Relaxed structures: Im-3m Na(110) on P6/mmm VB2(10-11)

10 cells of Na(110) on 11 of VB2(10-11), with [1-1-5] along [5-72-3]; the film is strained by +4.8% and +0.5% in the plane and −2.4% along its normal. The learned potential PET-MAD placed the film on the substrate, for up to three pairs of terminations. DFT then relaxed up to 6 Å on each side of the interface, with the rest of the substrate held and the rest of the film rigid, and the same atoms of each slab alone.

The interface (B132Na40V66), relaxed in r2SCAN+rVV10:
238
Lattice="-10.4496 -3.9666 0 1.4928 -11.8999 0 0 0 34.56" pbc="T T F"
B -8.956 -14.654 6.607
B -5.97 -14.654 6.607
B -7.463 -10.687 6.607
B -4.477 -10.687 6.607
B -1.492 -10.687 6.607
B -8.956 -6.72 6.607
B -5.97 -6.72 6.607
B -2.985 -6.72 6.607
B 0.001 -6.72 6.607
B -4.477 -2.754 6.607
B -1.492 -2.754 6.607
B -7.464 -14.017 7.032
B -4.478 -14.017 7.032
V -8.957 -12.304 7.029
V -5.971 -12.304 7.029
V -2.986 -12.304 7.029
V 0 -12.304 7.029
B -8.957 -10.05 7.032
B -5.971 -10.05 7.032
B -2.985 -10.05 7.032
B 0 -10.05 7.032
V -7.464 -8.338 7.029
V -4.479 -8.338 7.029
V -1.493 -8.338 7.029
B -7.464 -6.084 7.032
B -4.478 -6.083 7.032
B -1.493 -6.083 7.032
V -8.957 -4.371 7.029
V -5.971 -4.371 7.029
V -2.986 -4.371 7.029
V 0 -4.371 7.029
B -2.985 -2.117 7.032
B 0 -2.117 7.032
B -7.464 -12.961 8.53
B -4.478 -12.961 8.53
B -1.492 -12.961 8.53
B -8.956 -8.994 8.53
B -5.971 -8.994 8.53
B -2.985 -8.994 8.53
B 0 -8.994 8.53
B -7.464 -5.028 8.53
B -4.478 -5.028 8.53
B -1.492 -5.028 8.53
B 0 -1.061 8.53
V -8.956 -14.659 8.902
V -5.97 -14.659 8.902
V -7.463 -10.692 8.902
V -4.478 -10.692 8.902
V -1.492 -10.692 8.902
V -8.956 -6.725 8.902
V -5.97 -6.725 8.902
V -2.985 -6.725 8.902
V 0.001 -6.725 8.902
V -4.478 -2.759 8.902
V -1.492 -2.759 8.902
B -8.957 -12.395 9.193
B -5.971 -12.395 9.193
B -2.985 -12.395 9.193
B 0 -12.395 9.193
B -7.464 -8.428 9.193
B -4.478 -8.428 9.193
B -1.493 -8.428 9.193
B -8.957 -4.462 9.193
B -5.971 -4.462 9.193
B -2.985 -4.462 9.193
B 0 -4.462 9.193
B -7.464 -15.244 10.504
B -8.957 -11.277 10.504
B -5.972 -11.277 10.504
B -2.986 -11.277 10.504
B 0 -11.277 10.504
B -7.464 -7.311 10.504
B -4.479 -7.311 10.504
B -1.493 -7.311 10.504
B -5.972 -3.344 10.504
B -2.986 -3.344 10.504
B 0 -3.344 10.504
V -7.464 -12.989 10.826
V -4.478 -12.989 10.826
V -1.493 -12.989 10.826
V -8.957 -9.023 10.826
V -5.971 -9.023 10.826
V -2.986 -9.023 10.826
V 0 -9.023 10.826
V -7.464 -5.056 10.826
V -4.478 -5.056 10.826
V -1.493 -5.056 10.826
V 0 -1.09 10.826
B -8.957 -14.692 11.153
B -5.971 -14.692 11.153
B -7.464 -10.725 11.153
B -4.478 -10.725 11.153
B -1.493 -10.725 11.153
B -8.957 -6.759 11.153
B -5.971 -6.759 11.153
B -2.986 -6.759 11.153
B 0 -6.759 11.153
B -4.478 -2.792 11.153
B -1.493 -2.792 11.153
B -8.957 -13.568 12.46
B -5.971 -13.568 12.46
B -2.986 -13.568 12.46
B -7.464 -9.602 12.46
B -4.478 -9.602 12.46
B -1.493 -9.602 12.46
B -8.957 -5.635 12.46
B -5.971 -5.635 12.46
B -2.986 -5.635 12.46
B 0 -5.635 12.46
B -1.493 -1.668 12.46
V -7.462 -15.269 12.772
V -8.954 -11.302 12.771
V -5.97 -11.303 12.771
V -2.985 -11.302 12.769
V 0.003 -11.303 12.77
V -7.463 -7.336 12.771
V -4.478 -7.336 12.769
V -1.49 -7.334 12.768
V -5.971 -3.37 12.771
V -2.985 -3.37 12.77
V 0.002 -3.369 12.77
B -7.465 -13.008 13.114
B -4.48 -13.008 13.11
B -1.494 -13.008 13.11
B -8.957 -9.041 13.113
B -5.973 -9.041 13.112
B -2.987 -9.04 13.106
B 0 -9.04 13.109
B -7.465 -5.075 13.114
B -4.481 -5.075 13.112
B -1.494 -5.074 13.109
B -0.001 -1.108 13.112
B -8.955 -15.848 14.422
B -7.461 -11.883 14.426
B -4.476 -11.883 14.416
B -1.492 -11.88 14.415
B -8.955 -7.915 14.421
B -5.97 -7.917 14.423
B -2.982 -7.914 14.411
B 0.004 -7.913 14.417
B -7.463 -3.951 14.425
B -4.479 -3.95 14.421
B -1.491 -3.947 14.416
V -8.953 -13.575 14.732
V -5.967 -13.578 14.729
V -2.983 -13.578 14.722
V -7.462 -9.61 14.735
V -4.475 -9.612 14.72
V -1.487 -9.61 14.712
V -8.955 -5.645 14.73
V -5.969 -5.645 14.738
V -2.981 -5.645 14.725
V 0.004 -5.643 14.726
V -1.491 -1.673 14.728
B -7.464 -15.274 15.089
B -8.954 -11.309 15.089
B -5.967 -11.309 15.09
B -2.986 -11.305 15.082
B 0.001 -11.306 15.083
B -7.464 -7.345 15.091
B -4.475 -7.342 15.082
B -1.489 -7.336 15.077
B -5.971 -3.378 15.096
B -2.985 -3.373 15.079
B 0 -3.37 15.083
B -7.466 -14.205 16.564
V -4.468 -11.954 16.569
V -7.455 -11.942 16.585
V -1.499 -11.941 16.566
B -2.988 -10.25 16.587
B -8.952 -10.239 16.556
B -5.965 -10.242 16.567
B -0.002 -10.239 16.558
V -8.971 -7.979 16.578
V -5.961 -7.984 16.574
V -2.968 -7.983 16.553
V -0.011 -7.976 16.572
B -7.462 -6.283 16.571
B -4.475 -6.284 16.569
B -1.491 -6.278 16.576
V -7.476 -4.017 16.581
V -4.463 -4.017 16.573
V -1.495 -4 16.562
B -5.975 -2.327 16.6
B -2.987 -2.311 16.561
B -0.003 -2.306 16.567
V -0.004 -0.035 16.58
B -8.961 -13.583 17.04
B -5.967 -13.588 17.029
B -2.99 -13.59 16.995
B -4.47 -9.607 17.013
B -1.498 -9.611 16.975
B -8.954 -5.662 17.028
B -2.984 -5.66 17.02
B 0.002 -5.655 17.019
B -1.499 -1.684 17.026
B -7.458 -9.625 17.054
B -5.966 -5.676 17.058
Na -7.385 -14.12 19.242
Na -9.022 -10.688 19.186
Na -5.564 -10.675 19.218
Na -7.494 -7.173 19.183
Na -4.126 -7.238 19.194
Na -0.42 -10.156 19.253
Na -1.535 -5.194 19.315
Na -5.913 -3.9 19.29
Na -3.333 -1.756 19.296
Na 0.019 -1.797 19.279
Na -2.989 -10.461 22.071
Na -4.763 -13.554 22.174
Na -9.821 -8.115 22.198
Na -1.181 -7.376 22.183
Na -8.075 -4.853 22.201
Na -3.71 -4.495 22.215
Na -5.583 -7.698 22.337
Na -9.084 -14.01 22.378
Na -7.319 -10.883 22.351
Na -1.867 -1.282 22.395
Na -6.931 -13.826 25.255
Na -2.602 -13.429 25.255
Na -9.468 -11.049 25.255
Na -5.139 -10.653 25.255
Na -0.81 -10.256 25.255
Na -7.677 -7.876 25.255
Na -3.348 -7.479 25.255
Na -10.215 -5.099 25.255
Na -5.886 -4.703 25.255
Na -1.557 -4.306 25.255
Na -9.095 -14.02 28.139
Na -4.766 -13.624 28.139
Na -7.304 -10.847 28.139
Na -2.974 -10.45 28.139
Na -9.841 -8.07 28.139
Na -5.512 -7.674 28.139
Na -1.183 -7.277 28.139
Na -8.05 -4.897 28.139
Na -3.721 -4.5 28.139
Na -1.93 -1.327 28.139

The strained slab of Im-3m Na(110) alone (Na40), relaxed in r2SCAN+rVV10:
40
Lattice="-10.4496 -3.9666 0 1.4928 -11.8999 0 0 0 22.4" pbc="T T F"
Na -6.925 -13.819 6.899
Na -2.585 -13.425 6.906
Na -9.472 -11.045 6.899
Na -5.129 -10.646 6.893
Na -0.809 -10.252 6.909
Na -7.682 -7.871 6.901
Na -3.344 -7.468 6.903
Na -10.218 -5.085 6.892
Na -5.877 -4.699 6.899
Na -1.548 -4.297 6.909
Na -9.093 -14.034 9.735
Na -4.765 -13.644 9.735
Na -7.303 -10.857 9.73
Na -2.98 -10.466 9.741
Na -9.847 -8.078 9.736
Na -5.514 -7.678 9.735
Na -1.181 -7.29 9.731
Na -8.055 -4.911 9.729
Na -3.716 -4.504 9.738
Na -1.925 -1.331 9.731
Na -6.929 -13.824 12.625
Na -2.599 -13.428 12.625
Na -9.466 -11.048 12.625
Na -5.137 -10.651 12.625
Na -0.808 -10.254 12.625
Na -7.675 -7.874 12.625
Na -3.346 -7.478 12.625
Na -10.213 -5.098 12.625
Na -5.884 -4.701 12.625
Na -1.555 -4.304 12.625
Na -9.093 -14.019 15.508
Na -4.764 -13.622 15.508
Na -7.302 -10.845 15.508
Na -2.973 -10.449 15.508
Na -9.839 -8.069 15.508
Na -5.51 -7.672 15.508
Na -1.181 -7.275 15.508
Na -8.048 -4.895 15.508
Na -3.719 -4.499 15.508
Na -1.927 -1.325 15.508
